Relaxed surfaces of Ge2PAs3 (Pmm2)

Miller indices refer to the conventional cell with roughly a = 14.5 Å, b = 7.3 Å, c = 5.8 Å. A slab's termination, or an adsorbate's site, needn't be the most stable one. Unless it was free, the lattice is the bulk crystal's, which may come from another functional.

A (001) slab (24 As, 16 Ge and 8 P atoms), relaxed in r2SCAN with the first 16 atoms held:
48
Lattice="7.2861 0 0 0 14.5741 0 0 0 22.5569" pbc="T T F"
P 2.533 7.287 9.849
P 4.753 7.287 9.849
As 1.223 3.668 10.016
As 6.063 3.668 10.016
As 1.223 10.906 10.016
As 6.063 10.906 10.016
As 2.419 0 10.076
As 4.867 0 10.076
As 3.643 2.385 12.531
As 3.643 4.834 12.48
As 0 6.069 12.512
As 0 8.505 12.512
As 3.643 9.74 12.48
As 3.643 12.189 12.531
P 0 1.112 12.695
P 0 13.462 12.695
As 3.643 4.821 6.947
As 3.643 9.753 6.947
As 3.643 2.369 6.991
As 0 6.066 6.982
As 0 8.508 6.982
As 3.643 12.205 6.991
P 0 1.111 7.174
P 0 13.463 7.174
Ge 1.805 1.801 8.533
Ge 5.481 1.801 8.533
Ge 1.847 5.484 8.483
Ge 5.439 5.484 8.483
Ge 1.847 9.09 8.483
Ge 5.439 9.09 8.483
Ge 1.805 12.773 8.533
Ge 5.481 12.773 8.533
Ge 1.844 5.487 14.008
Ge 5.442 5.487 14.008
Ge 1.844 9.087 14.008
Ge 5.442 9.087 14.008
Ge 1.802 1.805 14.064
Ge 5.484 1.805 14.064
Ge 1.802 12.769 14.064
Ge 5.484 12.769 14.064
P 2.533 7.287 15.369
P 4.753 7.287 15.369
As 2.418 0 15.612
As 4.868 0 15.612
As 1.226 3.676 15.552
As 6.06 3.676 15.552
As 1.226 10.898 15.552
As 6.06 10.898 15.552

A (101) slab (36 As, 24 Ge and 12 P atoms), relaxed in r2SCAN with the first 35 atoms held:
72
Lattice="7.2861 0 0 0 15.5882 0 0 0 30.5337" pbc="T T F"
As 2.419 15.017 11.997
As 4.867 15.017 11.997
As 0 8.478 12.121
Ge 1.846 5.124 12.453
Ge 5.44 5.124 12.453
As 3.643 9.644 12.53
As 1.223 2.88 13.242
As 6.063 2.88 13.242
As 3.643 11.916 13.446
Ge 1.846 8.49 13.731
Ge 5.44 8.49 13.731
P 0 13.048 14.05
P 2.533 6.322 14.369
P 4.753 6.322 14.369
P 0 15.127 14.839
As 3.643 0.788 15.138
Ge 1.802 11.918 15.084
Ge 5.484 11.918 15.084
As 1.223 9.646 15.81
As 6.063 9.646 15.81
As 3.643 3.095 15.96
As 0 4.239 16.427
Ge 1.802 15.287 16.362
Ge 5.484 15.287 16.362
As 2.419 13.055 17.168
As 4.867 13.055 17.168
As 0 6.516 17.291
Ge 1.846 3.162 17.624
Ge 5.44 3.162 17.624
As 3.643 7.682 17.7
As 1.223 0.918 18.413
As 6.063 0.918 18.413
As 3.643 9.954 18.616
Ge 1.846 6.528 18.902
Ge 5.44 6.528 18.902
As 0 10.62 6.686
As 3.643 11.923 7.145
Ge 1.79 10.725 8.247
Ge 5.496 10.725 8.247
As 3.643 14.101 8.264
P 2.641 8.56 8.865
P 4.645 8.56 8.865
P 0 15.054 8.877
P 0 1.535 9.685
Ge 1.806 13.922 9.888
Ge 5.48 13.922 9.888
As 3.643 2.74 9.96
As 1.221 11.618 10.489
As 6.065 11.618 10.489
As 3.643 5.054 10.782
Ge 1.807 1.662 11.197
Ge 5.479 1.662 11.197
As 0 6.194 11.246
P 0 11.071 19.256
P 2.535 4.36 19.537
P 4.751 4.36 19.537
P 0 13.146 20.04
As 3.643 14.312 20.247
Ge 1.81 9.933 20.27
Ge 5.476 9.933 20.27
As 3.643 1.103 20.893
As 1.226 7.659 20.995
As 6.06 7.659 20.995
Ge 1.816 13.289 21.548
Ge 5.47 13.289 21.548
As 0 2.571 21.765
Ge 1.705 1.114 22.414
Ge 5.581 1.114 22.414
As 2.421 11.051 22.375
As 4.865 11.051 22.375
As 1.229 14.611 23.552
As 6.057 14.611 23.552

A (011) slab (36 As, 24 Ge and 12 P atoms), relaxed in r2SCAN with the first 30 atoms held:
72
Lattice="9.1473 0 0 0 14.5741 0 0 0 28.7937" pbc="T T F"
P 6.59 1.112 11.501
Ge 4.329 1.802 11.5
Ge 4.329 12.773 11.5
P 6.59 13.462 11.501
P 2.95 7.287 12.107
As 2.903 0 12.358
As 3.892 3.668 13.033
As 3.892 10.906 13.033
As 0.474 4.834 13.533
As 0.474 9.74 13.533
As 0.444 2.385 13.573
As 0.444 12.189 13.573
Ge 7.199 1.802 13.679
Ge 7.264 5.487 13.667
Ge 7.264 9.087 13.667
Ge 7.199 12.773 13.679
As 5.84 3.668 14.512
As 5.84 10.906 14.512
P 6.985 7.287 15.17
As 6.756 0 15.283
Ge 0.98 5.487 15.84
As 3.357 6.069 15.76
As 3.357 8.505 15.76
Ge 0.98 9.087 15.84
P 3.247 1.112 15.906
Ge 0.985 1.802 15.905
Ge 0.985 12.773 15.905
P 3.247 13.462 15.906
P 8.753 7.287 16.513
As 8.707 0 16.763
As 0.815 6.171 6.998
As 0.815 8.403 6.998
As 3.832 4.835 9.1
As 3.832 9.739 9.1
As 3.784 2.396 9.171
As 3.784 12.178 9.171
Ge 1.446 5.476 9.267
Ge 1.446 9.098 9.267
Ge 1.454 2.067 9.742
Ge 1.454 12.507 9.742
As 9.046 3.704 9.887
As 9.046 10.87 9.887
P 1.183 7.287 10.771
As 0.892 0 10.933
Ge 4.319 5.486 11.424
As 6.698 6.068 11.356
As 6.698 8.507 11.356
Ge 4.319 9.088 11.424
As 0.539 3.668 17.438
As 0.539 10.906 17.438
Ge 3.825 1.801 18.103
As 6.219 2.404 18.12
As 6.227 4.849 18.111
Ge 3.855 5.478 18.077
Ge 3.855 9.096 18.077
As 6.227 9.725 18.111
As 6.219 12.17 18.12
Ge 3.825 12.774 18.103
As 2.461 3.661 18.951
As 2.461 10.913 18.951
P 3.418 7.287 19.528
As 3.279 0 19.669
Ge 6.563 1.833 20.518
Ge 6.1 5.278 20.498
Ge 6.1 9.296 20.498
Ge 6.563 12.742 20.518
P 8.787 1.009 20.578
P 8.787 13.565 20.578
P 5.002 7.287 21.091
As 5.098 0 21.293
As 6.27 3.675 22.086
As 6.27 10.899 22.086
